Computed properties of Cu7Cd (Fm-3m)

This crystal was derived from Cu7Sn (Fm-3m; itself a constructed crystal) by replacing Sn by Cd.

Method
We optimised the atoms and lattice with plane-wave r2SCAN in VASP, keeping the symmetry. We then ran the hybrid HSE06 (VASP) on the result. For comparison we relaxed it with PBEsol (GPAW) and the machine-learned potential SevenNet-0.

Computing times, on virtual CPUs of a shared Intel Xeon server
Method | k-points | One run
r2SCAN (VASP) | 9×9×9 | not given
r2SCAN (GPAW) | 9×9×9 | 2.1 min on 4 CPUs
PBEsol (GPAW) | 9×9×9 | 88 s on 2 CPUs
r2SCAN-L (VASP) | 9×9×9 | not given
HSE06 (VASP) | 8×8×8 | not given
SevenNet-0 | n/a | under 1 s on 1 CPU
One run is the wall time to compute the 8-atom cell from scratch, at fixed geometry with those k-points, plus any analysis of its bands, orbitals and charges, which differs between methods. HSE06 (VASP) takes its exact exchange from every second k-point along each axis.

r2SCAN: This metal's shear constants change too much with the k-mesh or smearing to give. HSE06 tends to make a metal's bands too wide and its moments too large, so a GGA is often nearer to measurement. The density of states is a broadened average over interpolated bands, and can be 20% or more from the value at the Fermi level itself.

Structure
Cubic, Fm-3m (No. 225), with a = 7.383 Å
Cu 4a (0, 0, 0), 24d (0, 1/4, 1/4)
Cd 4b (0, 0, 1/2)

Stability
At 0 K, SevenNet-0 finds no imaginary vibration in a supercell of 64 atoms. In r2SCAN it is unstable against its elements.

Properties
Property | r2SCAN | HSE06 | PBEsol | SevenNet-0
Formation energy (eV/atom) | 0.072 | n/a | 0.051 | 0.087
Volume per atom (Å³) | 12.58 | n/a | 12.44 | 12.96
Bulk modulus (GPa) | 143 | n/a | 147 | 114
Density of states at E_F (states/eV per atom) | 0.30 | 0.23 | 0.31 | n/a
Shear modulus (GPa) | n/a | n/a | 40 | 28
Debye temperature from elasticity (K) | n/a | n/a | 301 | 255

It has no band gap in r2SCAN, and the states at the Fermi level are mainly Cu d and Cu p. It has none in HSE06 either. The tight-binding model GFN1-xTB disagrees on the volume per atom, giving 14.51 Å³.